Relaxed structures from a DFT study of these cases:
- a Si dangling bond (backed by two Si and one O) with added H near the interface of La-doped HfO2/SiO2 on Si(001)
- a Si dangling bond (backed by two Si and one O) near the interface of La-doped HfO2/SiO2 on Si(001)

They can include metastable forms and reference structures, such as a clean host or a free molecule. Learned potentials proposed many of the starting structures, and made any amorphous part.

A periodic cell (H5Hf29La4O128Si122, charge -1), relaxed in r2SCAN:
288
Lattice="10.8885 0 0 0 10.8885 0 -0.2157 0.2866 38.3443" pbc="T T T"
Si 7.37 1.53 0.125
Si 6.421 6.611 0.321
Si 3.569 9.491 0.295
Si 1.662 7.03 0.44
Si 9.27 3.99 0.468
Si 4.297 4.364 0.506
Si 9.968 10.076 0.48
Si 0.707 0.993 0.609
Si 5.56 2.641 1.451
Si 5.328 8.336 1.526
Si -0.003 8.24 1.608
Si 8.014 5.526 1.69
Si 2.519 0.055 1.769
Si 8.255 0.109 1.776
Si 10.78 2.814 1.819
Si 2.769 5.529 1.85
Si 4.093 1.431 2.89
Si 9.451 6.928 2.941
Si 6.737 4.063 3.02
Si 6.743 9.608 2.955
Si 1.324 4.158 3.109
Si 4.084 6.984 3.104
Si 1.263 9.54 3.146
Si 9.455 1.499 3.23
Si 5.375 0.069 4.329
Si 2.736 2.76 4.347
Si 8.094 8.241 4.342
Si 5.407 5.495 4.381
Si 10.793 5.562 4.352
Si 10.819 0.053 4.479
Si 8.053 2.821 4.512
Si 2.661 8.238 4.488
Si 1.403 1.382 5.724
Si 4.008 4.162 5.749
Si 9.439 4.246 5.739
Si 6.684 1.414 5.788
Si 1.27 6.855 5.787
Si 6.775 6.852 5.751
Si 4.043 9.62 5.777
Si 9.424 9.583 5.777
Si 0.548 3.379 6.494
Si 5.342 2.8 7.128
Si 2.66 5.513 7.127
Si 5.402 8.231 7.098
Si 10.804 8.239 7.126
Si 8.047 10.919 7.122
Si 8.1 5.519 7.167
Si 2.678 10.936 7.16
H 10.134 2.291 7.829
Si 3.996 1.442 8.515
Si 6.717 4.137 8.503
Si 1.335 4.19 8.51
Si 4.032 6.889 8.465
Si 9.461 6.887 8.511
Si 1.281 9.582 8.506
Si 6.719 9.576 8.494
Si 9.306 1.317 8.62
Si 5.373 0.075 9.849
Si 5.356 5.511 9.85
Si 10.818 5.499 9.844
Si 7.982 2.738 9.919
Si 2.6 2.772 9.867
Si 2.647 8.199 9.854
Si 8.081 8.229 9.86
Si 10.818 10.943 9.882
Si 9.441 4.108 11.142
Si 3.98 4.123 11.196
Si 1.296 6.821 11.249
Si 6.726 6.859 11.219
Si 4.011 9.599 11.174
Si 9.433 9.608 11.205
Si 1.257 1.436 11.271
Si 6.64 1.411 11.333
Si 8.082 5.415 12.504
Si 5.372 8.27 12.549
Si 10.8 8.254 12.518
Si 10.749 2.831 12.603
Si 2.652 5.407 12.624
Si 2.686 10.943 12.564
Si 8.106 10.958 12.62
Si 5.22 2.777 12.671
Si 9.464 6.803 13.776
Si 6.675 4.139 13.923
Si 4.033 6.864 13.869
Si 1.282 9.621 13.877
Si 9.405 1.492 14.01
Si 6.744 9.596 13.971
Si 3.874 1.406 14.124
Si 1.276 4.045 14.074
Si 0.287 0.45 15.114
Si 0.213 5.833 15.144
Si 7.917 7.897 15.112
Si 2.466 8.034 15.134
Si 5.614 5.778 15.217
Si 5.596 0.289 15.303
Si 7.751 2.604 15.334
Si 1.954 2.157 15.437
O 1.334 6.943 15.6
O 6.777 6.863 15.696
O 6.678 1.433 15.79
O 8.857 8.363 16.382
H 10.772 10.843 16.449
H 5.005 5.214 16.45
O 3.167 8.557 16.524
O 10.452 5.421 16.586
O 8.207 3.393 16.704
O 5.028 10.472 16.674
O 2.007 2.338 17.117
Si 3.777 9.762 17.392
O 2.614 10.804 17.727
Si 8.889 8.304 17.976
Si 8.13 3.948 18.214
Si 10.502 5.62 18.163
Si 1.894 1.235 18.329
O 7.225 5.288 18.379
O 7.411 7.964 18.53
O 9.409 9.73 18.485
O 9.866 7.097 18.587
O 0.347 0.815 18.658
O 9.608 4.399 18.735
O 1.094 5.589 18.812
O 4.307 9.156 18.809
O 7.511 2.788 19.133
O 5.175 6.681 19.105
Si 6.798 6.612 19.209
Si 10.288 10.671 19.47
O 2.573 1.668 19.734
Si 4.262 7.836 19.767
O 5.72 0.96 19.906
O 2.79 7.208 20.048
Si 2.038 5.765 20.11
O 3.198 4.644 20.158
Si 6.555 2.263 20.314
O 0.31 9.558 20.277
O 9.354 0.567 20.495
O 5.575 3.543 20.705
O 7.269 6.655 20.756
O 2.862 9.873 20.901
O 5.091 8.445 21.046
Hf 4.742 10.578 21.075
O 0.574 3.089 21.26
Si 4.255 4.276 21.332
O 1.05 5.654 21.421
La 9.921 7.399 21.477
Si 1.397 9.77 21.507
O 9.477 4.991 21.59
Hf 2.109 1.938 21.669
O 7.437 2.079 21.669
O 8.454 9.167 21.658
Si 0.035 4.404 21.982
O 4.905 5.549 22.089
Hf 8.346 0.264 22.165
O 1.064 0.295 22.258
O 3.925 0.931 22.339
Hf 6.773 8.277 22.328
O 3.439 3.401 22.412
O 1.072 8.532 22.446
O 6.296 10.385 22.388
La 7.32 4.58 22.502
O 7.813 6.791 23.161
O 9.616 0.541 23.596
O 0.003 4.141 23.566
O 2.631 6.798 23.705
O 10.207 7.399 23.761
O 5.283 8.116 23.841
O 1.952 1.977 23.943
Hf 4.477 6.355 23.927
O 5.785 2.569 24.078
Hf 3.993 1.767 24.208
O 7.565 9.11 24.343
O 6.192 5.155 24.473
Hf 1.137 7.856 24.453
Hf 0.472 0.795 24.561
Hf 8.635 7.467 24.975
O 1.347 9.902 24.956
O 4.16 10.812 25.012
Hf 5.86 9.725 25.256
Hf 10.71 4.287 25.528
O 0.783 6.033 25.463
O 8.987 5.471 25.576
O 10.379 2.157 25.742
Hf 5.985 3.67 25.789
O 4.174 5.846 25.866
O 4.2 2.681 26.177
O 9.851 8.458 26.243
O 2.246 7.924 26.305
O 7.696 2.968 26.408
O 4.807 8.669 26.572
Hf 2.772 9.869 26.566
O 6.66 10.899 26.637
O 1.88 0.868 26.721
O 1.526 3.986 26.806
Hf 2.314 5.928 26.791
O 7.424 7.393 26.82
Hf 9.158 1.979 27.439
O 6.315 5.036 27.36
Hf 5.391 6.857 27.355
O 9.873 4.092 27.537
Hf 8.3 5.454 27.546
O 9.682 10.907 27.727
Hf 3.179 1.982 27.82
O 4.064 10.893 27.942
Hf 9.011 8.79 27.997
O 3.792 5.954 28.298
O 1.077 6.131 28.409
O 1.724 9.558 28.415
Hf 6.144 0.348 28.523
O 9.238 6.813 28.688
O -0.147 2.138 28.804
Hf 0.669 4.054 28.808
O 7.611 1.779 28.941
O 5.036 2.128 29.044
O 7.412 9.607 29.017
Hf 0.353 11.055 29.147
O 2.513 3.389 29.153
O 5.778 7.229 29.292
O 8.033 4.648 29.432
O 10.35 9.161 29.485
O 2.267 0.923 29.574
Hf 1.152 7.732 29.708
O 3.216 8.017 29.812
Hf 3.246 10.036 29.975
Hf 6.702 3.293 30.132
O 5.254 10.22 30.142
Hf 4.131 6.175 30.246
O 5.107 4.435 30.518
Hf 6.468 8.635 30.629
O -0.056 4.647 30.65
O 2.169 5.807 30.838
Hf 9.083 5.896 30.821
O 8.105 7.622 30.894
O -0.172 7.152 31.03
O -0.089 0.531 31.15
La 3.587 2.348 31.15
O 1.502 9.252 31.189
O 6.111 2.006 31.643
O 1.184 2.909 31.727
O 5.114 7.446 31.74
O 7.859 4.267 31.84
Si 1.343 4.688 31.798
O 3.354 10.895 31.86
La 9.769 8.973 31.998
Si 0.06 1.789 32.166
O 9.45 2.34 32.285
O 7.247 9.6 32.446
O 2.95 4.314 32.527
O 9.254 6.534 32.927
Si 8.489 3.385 33.057
O 0.664 5.237 33.147
Hf 2.296 9.702 33.072
Si 6.031 1.966 33.27
Si 4.636 7.442 33.31
O 3.104 7.931 33.35
O 4.823 3.04 33.598
O 0.553 1.325 33.66
O 4.806 5.866 33.727
O 5.764 0.461 33.793
Si 3.979 4.457 33.773
O 7.386 2.553 33.897
Si 10.148 5.607 33.876
O 0.308 9.728 33.863
Si 6.485 9.869 33.866
O 9.334 4.22 34.127
O 5.511 8.569 34.09
O 3.067 10.661 34.621
Si 0.056 11.095 34.762
O 9.43 0.557 35.209
O 3.255 4.46 35.182
O 7.419 9.901 35.196
O 10.508 6.202 35.322
Si 2.629 0.416 36.017
O 2.758 2.034 35.99
O 1.005 11.016 36.066
Si 8.263 10.848 36.217
Si 2.5 3.591 36.309
O 0.953 4.078 36.297
Si 0.115 5.431 36.66
O 7.267 1.007 36.988
O 3.483 10.657 37.237
O 9.082 10 37.329
O 1.014 6.499 37.444
H 6.842 7.422 37.427
O 9.719 5.027 37.526
H 0.861 1.832 37.64
O 3.16 3.947 37.712
O 8.092 3.118 38.165
O 5.08 5.776 38.175
O 2.448 8.481 38.209

A periodic cell (H5Hf29La4O128Si122, charge +1), relaxed in r2SCAN:
288
Lattice="10.8885 0 0 0 10.8885 0 -0.2157 0.2866 38.3443" pbc="T T T"
Si 7.36 1.491 0.109
Si 6.44 6.602 0.303
Si 3.571 9.479 0.257
Si 9.263 3.967 0.441
Si 1.656 7.012 0.428
Si 4.307 4.349 0.492
Si 9.945 10.027 0.475
Si 0.687 0.956 0.57
Si 5.555 2.625 1.488
Si 5.326 8.319 1.513
Si -0.002 8.202 1.643
Si 2.507 0.045 1.74
Si 8.026 5.506 1.695
Si 8.248 0.082 1.772
Si 10.763 2.773 1.802
Si 2.783 5.526 1.832
Si 4.049 1.41 2.898
Si 6.735 9.596 2.939
Si 6.741 4.064 3.028
Si 1.318 4.154 3.046
Si 9.445 6.872 2.982
Si 4.085 6.976 3.086
Si 1.275 9.535 3.132
Si 9.431 1.482 3.213
Si 5.365 0.056 4.329
Si 2.714 2.781 4.335
Si 5.405 5.495 4.39
Si 10.813 5.505 4.397
Si 8.092 8.234 4.355
Si 10.804 0.05 4.463
Si 8.066 2.809 4.542
Si 2.669 8.232 4.48
Si 1.389 1.379 5.684
Si 4.007 4.159 5.744
Si 6.797 6.829 5.746
Si 6.665 1.407 5.78
Si 9.488 4.154 5.813
Si 1.274 6.868 5.778
Si 4.068 9.588 5.768
Si 9.423 9.583 5.775
Si 5.332 2.8 7.141
Si 2.643 5.515 7.115
Si 5.41 8.199 7.123
Si 10.801 8.243 7.138
Si 2.696 10.941 7.121
Si 8.04 10.933 7.117
Si 8.14 5.499 7.194
Si 0.088 2.627 7.314
H 1.017 1.631 8.107
Si 9.328 1.413 8.519
Si 3.958 1.466 8.508
Si 1.293 4.239 8.534
Si 6.692 4.169 8.502
Si 3.989 6.888 8.478
Si 9.442 6.925 8.527
Si 1.269 9.633 8.483
Si 6.702 9.604 8.503
Si 5.351 0.11 9.852
Si 10.776 0.119 9.855
Si 2.593 2.825 9.885
Si 7.996 2.778 9.885
Si 5.334 5.534 9.868
Si 10.804 5.572 9.876
Si 2.624 8.242 9.86
Si 8.065 8.27 9.877
Si 9.444 4.134 11.143
Si 3.99 4.134 11.22
Si 6.717 6.885 11.219
Si 4.009 9.623 11.176
Si 9.44 9.642 11.2
Si 6.655 1.436 11.314
Si 1.237 1.47 11.259
Si 1.3 6.867 11.273
Si 8.076 5.439 12.506
Si 10.793 8.287 12.538
Si 8.11 0.095 12.62
Si 10.746 2.855 12.617
Si 2.655 5.43 12.638
Si 5.37 8.293 12.561
Si 2.674 10.974 12.555
Si 5.237 2.79 12.685
Si 9.455 6.826 13.778
Si 6.679 4.166 13.93
Si 4.029 6.888 13.873
Si 1.273 9.663 13.875
Si 9.398 1.517 14.014
Si 6.749 9.623 13.967
Si 3.865 1.424 14.12
Si 1.277 4.071 14.078
Si 0.278 0.477 15.127
Si 7.918 7.925 15.13
Si 2.461 8.07 15.133
Si 5.606 5.803 15.232
Si 0.204 5.857 15.159
Si 5.593 0.305 15.31
Si 7.749 2.632 15.353
Si 1.95 2.184 15.458
O 1.32 6.983 15.564
O 6.765 6.896 15.679
O 6.666 1.462 15.767
O 8.869 8.38 16.376
H 4.997 5.232 16.458
O 3.164 8.593 16.502
H 10.752 10.855 16.45
O 10.467 5.432 16.589
O 8.21 3.417 16.703
O 5.038 10.472 16.66
O 2.004 2.37 17.116
Si 3.778 9.783 17.401
O 2.629 10.851 17.683
Si 8.897 8.321 17.985
Si 8.125 3.965 18.229
Si 10.51 5.63 18.179
Si 1.898 1.256 18.341
O 7.225 5.309 18.359
O 7.412 7.975 18.502
O 9.423 9.749 18.468
O 0.351 0.823 18.628
O 9.873 7.108 18.572
O 9.611 4.405 18.726
O 1.105 5.598 18.809
O 4.297 9.158 18.794
O 7.5 2.793 19.118
O 5.176 6.701 19.092
Si 6.798 6.63 19.207
Si 10.301 10.684 19.471
O 2.579 1.68 19.734
Si 4.264 7.849 19.777
O 5.727 0.959 19.906
O 2.792 7.219 20.048
Si 2.046 5.773 20.121
O 3.21 4.657 20.158
Si 6.556 2.267 20.317
O 0.335 9.574 20.258
O 9.368 0.583 20.487
O 5.578 3.545 20.703
O 7.281 6.671 20.742
O 2.883 9.875 20.897
O 5.11 8.463 21.037
Hf 4.757 10.595 21.105
O 0.579 3.096 21.242
Si 4.265 4.286 21.336
O 1.05 5.658 21.42
La 9.928 7.404 21.5
Si 1.414 9.776 21.501
O 9.477 4.994 21.562
O 8.459 9.182 21.64
Hf 2.111 1.955 21.687
O 7.449 2.084 21.662
Si 0.028 4.403 21.971
O 4.929 5.556 22.087
O 1.078 0.3 22.249
Hf 8.36 0.27 22.165
O 3.929 0.953 22.344
Hf 6.788 8.284 22.332
O 3.439 3.422 22.418
O 1.077 8.54 22.436
O 6.309 10.398 22.412
La 7.334 4.576 22.522
O 7.841 6.798 23.144
O 9.632 0.538 23.593
O -0.022 4.132 23.553
O 2.651 6.809 23.682
O 10.224 7.398 23.766
O 5.296 8.122 23.832
O 1.954 1.986 23.94
Hf 4.491 6.36 23.925
O 5.785 2.595 24.073
Hf 3.998 1.781 24.223
O 7.579 9.105 24.338
Hf 1.158 7.853 24.447
O 6.22 5.176 24.482
Hf 0.483 0.791 24.567
Hf 8.646 7.463 24.977
O 1.366 9.898 24.95
O 4.171 10.822 25.01
Hf 5.874 9.734 25.246
O 0.812 6.015 25.44
Hf 10.72 4.28 25.522
O 9.004 5.469 25.574
O 10.386 2.152 25.742
Hf 5.992 3.684 25.794
O 4.185 5.836 25.859
O 4.21 2.684 26.183
O 9.864 8.451 26.241
O 2.257 7.916 26.303
O 7.702 2.982 26.415
O 4.819 8.671 26.558
Hf 2.785 9.862 26.558
O 6.674 10.902 26.632
O 1.889 0.864 26.718
O 1.537 3.975 26.808
Hf 2.326 5.917 26.785
O 7.437 7.389 26.819
Hf 5.401 6.86 27.346
Hf 9.165 1.976 27.438
O 6.32 5.039 27.367
O 9.886 4.087 27.532
Hf 8.308 5.444 27.54
O 9.691 10.902 27.724
Hf 3.185 1.979 27.818
O 4.072 10.888 27.943
Hf 9.019 8.784 27.991
O 3.802 5.954 28.291
O 1.084 6.122 28.404
O 1.736 9.552 28.412
Hf 6.156 0.344 28.517
O 9.244 6.802 28.691
O -0.142 2.133 28.806
Hf 0.677 4.047 28.805
O 7.62 1.772 28.943
O 5.045 2.122 29.048
O 7.421 9.601 29.014
Hf 0.362 11.051 29.139
O 2.521 3.381 29.157
O 5.784 7.227 29.287
O 8.042 4.635 29.428
O 10.361 9.156 29.481
O 2.275 0.916 29.576
Hf 1.16 7.724 29.692
O 3.221 8.012 29.822
Hf 3.263 10.031 29.958
Hf 6.709 3.285 30.129
O 5.266 10.217 30.139
Hf 4.14 6.165 30.236
O 5.114 4.426 30.525
Hf 6.474 8.626 30.616
O -0.045 4.633 30.658
O 2.185 5.787 30.839
Hf 9.091 5.89 30.802
O 8.112 7.616 30.896
O -0.162 7.141 31.018
La 3.597 2.34 31.141
O -0.072 0.521 31.157
O 1.5 9.236 31.194
O 6.119 2.003 31.653
O 1.198 2.9 31.744
O 5.126 7.431 31.741
O 7.871 4.262 31.841
Si 1.352 4.678 31.795
O 3.368 10.872 31.857
La 9.779 8.969 31.969
Si 0.071 1.781 32.168
O 9.461 2.328 32.298
O 7.253 9.598 32.445
O 2.962 4.303 32.542
O 9.266 6.539 32.925
Hf 2.301 9.675 33.041
Si 8.499 3.381 33.054
O 0.681 5.231 33.153
Si 6.045 1.964 33.275
Si 4.647 7.431 33.304
O 3.112 7.913 33.355
O 4.839 3.034 33.629
O 0.553 1.319 33.677
O 4.821 5.861 33.749
O 5.781 0.459 33.815
Si 3.998 4.451 33.772
O 7.402 2.549 33.907
Si 10.157 5.602 33.856
O 0.316 9.71 33.874
Si 6.484 9.859 33.852
O 9.344 4.219 34.131
O 5.513 8.563 34.094
O 3.087 10.649 34.605
Si 0.074 11.073 34.758
O 3.272 4.456 35.194
O 7.417 9.875 35.2
O 9.456 0.532 35.259
O 10.52 6.186 35.319
Si 2.644 0.398 35.984
O 2.772 2.014 36.02
O 1.024 10.996 36.075
Si 8.266 10.808 36.203
Si 2.521 3.574 36.296
O 0.97 4.054 36.335
Si 0.112 5.404 36.636
O 7.275 0.974 37.002
O 3.502 10.641 37.226
H 6.867 7.409 37.416
O 9.047 9.946 37.353
O 9.712 4.994 37.514
O 0.982 6.473 37.467
H 0.814 1.815 37.606
O 3.181 3.914 37.722
O 8.032 3.117 38.195
O 5.109 5.753 38.192
O 2.429 8.475 38.218

A periodic cell (H5Hf29La4O128Si122, charge +1), relaxed in r2SCAN:
288
Lattice="10.8885 0 0 0 10.8885 0 -0.2157 0.2866 38.3443" pbc="T T T"
Si 7.34 1.508 0.12
Si 6.417 6.614 0.293
Si 3.555 9.489 0.262
Si 9.243 3.983 0.441
Si 1.641 7.02 0.431
Si 4.282 4.362 0.485
Si 9.936 10.051 0.471
Si 0.673 0.974 0.573
Si 5.517 2.636 1.462
Si 5.314 8.336 1.497
Si 10.874 8.225 1.619
Si 2.487 0.049 1.74
Si 8.001 5.522 1.676
Si 8.242 0.103 1.775
Si 10.749 2.792 1.794
Si 2.772 5.538 1.838
Si 4.021 1.428 2.9
Si 9.434 6.899 2.948
Si 6.724 9.607 2.934
Si 6.711 4.067 3.004
Si 1.31 4.155 3.053
Si 4.082 6.994 3.086
Si 1.252 9.542 3.139
Si 9.436 1.495 3.221
Si 5.342 0.064 4.31
Si 10.804 5.553 4.341
Si 8.079 8.241 4.333
Si 2.693 2.776 4.358
Si 5.394 5.509 4.366
Si 10.81 0.064 4.468
Si 8.039 2.831 4.489
Si 2.661 8.243 4.472
Si 6.652 1.424 5.747
Si 4.007 4.167 5.731
Si 9.444 4.232 5.738
Si 6.762 6.864 5.737
Si 1.33 1.42 5.767
Si 1.274 6.862 5.77
Si 4.027 9.626 5.769
Si 9.431 9.576 5.751
Si 10.841 2.868 7.042
Si 5.336 2.804 7.124
Si 2.641 5.492 7.114
Si 8.109 5.544 7.148
Si 5.383 8.225 7.097
Si 10.8 8.231 7.125
Si 8.018 10.903 7.065
Si 2.682 0.081 7.158
Si 9.229 1.633 8.236
Si 4.014 1.444 8.52
Si 1.29 4.149 8.498
Si 6.718 4.164 8.477
Si 4.032 6.845 8.465
Si 9.473 6.885 8.512
Si 1.359 9.522 8.484
Si 6.72 9.578 8.498
H 10.354 0.87 9.061
Si 8.091 8.226 9.848
Si 5.394 0.081 9.851
Si 2.632 2.779 9.864
Si 8.027 2.791 9.879
Si -0.045 5.524 9.851
Si 5.374 5.507 9.857
Si 2.699 8.164 9.874
Si 0.172 10.762 10.077
Si 9.488 4.118 11.146
Si 4.006 4.125 11.207
Si 6.752 6.858 11.224
Si 4.057 9.59 11.182
Si 9.417 9.596 11.225
Si 6.696 1.412 11.301
Si 1.354 1.46 11.342
Si 1.328 6.821 11.267
Si 8.113 5.412 12.507
Si -0.057 8.255 12.529
Si 10.778 2.832 12.622
Si 2.683 5.406 12.642
Si 5.413 8.267 12.563
Si 2.757 10.929 12.603
Si 8.136 10.981 12.636
Si 5.268 2.773 12.659
Si 9.494 6.799 13.783
Si 6.708 4.137 13.925
Si 4.066 6.865 13.876
Si 1.312 9.625 13.882
Si 9.442 1.499 14.03
Si 6.783 9.599 13.977
Si 3.931 1.41 14.144
Si 1.311 4.044 14.089
Si 0.324 0.448 15.126
Si 7.957 7.902 15.127
Si 2.5 8.04 15.137
Si 0.244 5.83 15.167
Si 5.643 5.776 15.226
Si 5.644 0.286 15.326
Si 7.788 2.617 15.357
Si 1.993 2.158 15.457
O 1.369 6.946 15.574
O 6.805 6.867 15.669
O 6.728 1.432 15.784
O 8.903 8.36 16.375
H -0.091 10.829 16.449
H 5.035 5.206 16.453
O 3.202 8.58 16.498
O 10.491 5.421 16.594
O 8.234 3.421 16.699
O 5.078 10.453 16.67
O 2.033 2.352 17.112
Si 3.811 9.767 17.404
O 2.662 10.837 17.679
Si 8.92 8.308 17.985
Si 8.147 3.959 18.232
Si 10.534 5.619 18.185
Si 1.925 1.239 18.341
O 7.248 5.302 18.365
O 7.432 7.964 18.495
O 9.443 9.739 18.464
O 0.377 0.805 18.619
O 9.895 7.096 18.575
O 9.634 4.393 18.728
O 1.128 5.586 18.814
O 4.324 9.141 18.796
O 7.518 2.782 19.111
O 5.199 6.69 19.103
Si 6.82 6.624 19.213
Si 10.325 10.67 19.468
O 2.6 1.669 19.733
Si 4.286 7.839 19.787
O 5.747 0.956 19.907
Si 2.066 5.762 20.13
O 2.814 7.207 20.055
O 3.23 4.646 20.167
O 0.359 9.556 20.247
Si 6.579 2.261 20.319
O 9.397 0.573 20.485
O 5.602 3.539 20.708
O 7.308 6.673 20.745
O 2.91 9.859 20.887
O 5.133 8.456 21.044
Hf 4.779 10.591 21.108
O 0.593 3.089 21.243
Si 4.287 4.276 21.344
O 1.066 5.648 21.426
La 9.946 7.398 21.505
Si 1.439 9.762 21.49
O 9.491 4.989 21.556
O 8.485 9.18 21.648
Hf 2.124 1.946 21.687
O 7.478 2.081 21.66
Si 0.038 4.394 21.972
O 4.952 5.547 22.093
O 1.1 0.287 22.23
Hf 8.391 0.268 22.169
O 3.943 0.943 22.344
Hf 6.81 8.287 22.34
O 3.462 3.41 22.423
O 1.102 8.525 22.425
O 6.335 10.4 22.407
La 7.355 4.572 22.534
O 7.86 6.798 23.151
O 9.661 0.54 23.598
O -0.026 4.123 23.554
O 2.672 6.799 23.671
O 10.239 7.416 23.774
O 5.312 8.123 23.836
O 1.962 1.981 23.931
Hf 4.511 6.359 23.928
O 5.796 2.6 24.077
Hf 4.01 1.783 24.221
O 7.59 9.111 24.341
Hf 1.184 7.846 24.437
O 6.236 5.179 24.489
Hf 0.504 0.795 24.593
O 1.38 9.889 24.942
Hf 8.661 7.475 24.985
O 4.184 10.822 25.005
Hf 5.881 9.735 25.253
O 0.829 6.008 25.428
Hf 10.723 4.281 25.525
O 9.015 5.481 25.578
O 10.386 2.156 25.752
Hf 5.991 3.692 25.8
O 4.193 5.833 25.86
O 4.209 2.688 26.178
O 2.268 7.911 26.299
O 9.861 8.464 26.259
O 7.705 2.996 26.418
O 4.819 8.677 26.563
Hf 2.786 9.862 26.557
O 6.674 10.91 26.636
O 1.891 0.873 26.677
O 1.54 3.971 26.812
Hf 2.331 5.913 26.788
O 7.435 7.396 26.822
Hf 9.16 1.983 27.445
O 6.32 5.045 27.375
Hf 5.401 6.866 27.352
O 9.887 4.094 27.534
Hf 8.308 5.45 27.541
O 9.682 10.91 27.736
Hf 3.169 1.989 27.808
O 4.059 10.899 27.937
Hf 9.007 8.793 28.002
O 3.801 5.956 28.293
O 1.08 6.128 28.398
O 1.718 9.564 28.402
Hf 6.143 0.356 28.518
O 9.239 6.808 28.696
O -0.148 2.139 28.812
Hf 0.67 4.055 28.811
O 7.608 1.783 28.943
O 5.032 2.135 29.041
O 7.408 9.614 29.019
O 2.514 3.39 29.157
Hf 0.346 11.056 29.158
O 5.775 7.238 29.292
O 8.043 4.64 29.428
O 10.345 9.163 29.492
O 2.261 0.925 29.563
Hf 1.146 7.731 29.691
O 3.207 8.021 29.808
Hf 3.246 10.041 29.956
Hf 6.698 3.299 30.126
O 5.25 10.228 30.137
Hf 4.128 6.178 30.24
O 5.104 4.44 30.523
Hf 6.461 8.641 30.622
O -0.056 4.646 30.658
O 2.17 5.803 30.837
Hf 9.081 5.902 30.803
O 8.099 7.628 30.894
O -0.171 7.151 31.023
La 3.585 2.353 31.136
O -0.086 0.534 31.17
O 1.493 9.254 31.183
O 6.107 2.017 31.648
O 1.186 2.913 31.743
O 5.106 7.45 31.741
O 7.854 4.281 31.841
Si 1.339 4.693 31.797
O 3.351 10.892 31.852
La 9.763 8.974 31.98
Si 0.056 1.8 32.175
O 9.447 2.352 32.296
O 7.239 9.609 32.449
O 2.948 4.32 32.536
O 9.253 6.558 32.927
Hf 2.284 9.698 33.041
Si 8.483 3.4 33.055
O 0.664 5.244 33.153
Si 6.03 1.979 33.271
Si 4.626 7.449 33.305
O 3.092 7.934 33.352
O 4.825 3.051 33.621
O 0.535 1.343 33.685
O 4.801 5.878 33.747
O 5.764 0.475 33.809
Si 3.982 4.466 33.77
O 7.387 2.563 33.904
Si 10.142 5.62 33.859
O 0.3 9.733 33.871
Si 6.466 9.875 33.855
O 9.323 4.24 34.132
O 5.493 8.58 34.095
O 3.066 10.668 34.606
Si 0.054 11.093 34.762
O 3.254 4.466 35.19
O 7.397 9.894 35.203
O 9.434 0.549 35.257
O 10.504 6.208 35.32
Si 2.625 0.413 35.989
O 2.757 2.03 36.025
O 1.004 11.012 36.077
Si 8.246 10.828 36.208
Si 2.493 3.59 36.291
O 0.941 4.064 36.31
Si 0.094 5.416 36.634
O 7.253 0.988 37.01
O 3.48 10.652 37.228
H 6.842 7.424 37.406
O 9.032 9.966 37.352
O 9.693 5.003 37.508
O 0.972 6.474 37.471
H 0.814 1.829 37.612
O 3.129 3.952 37.72
O 8.015 3.13 38.195
O 5.085 5.764 38.18
O 2.42 8.478 38.219
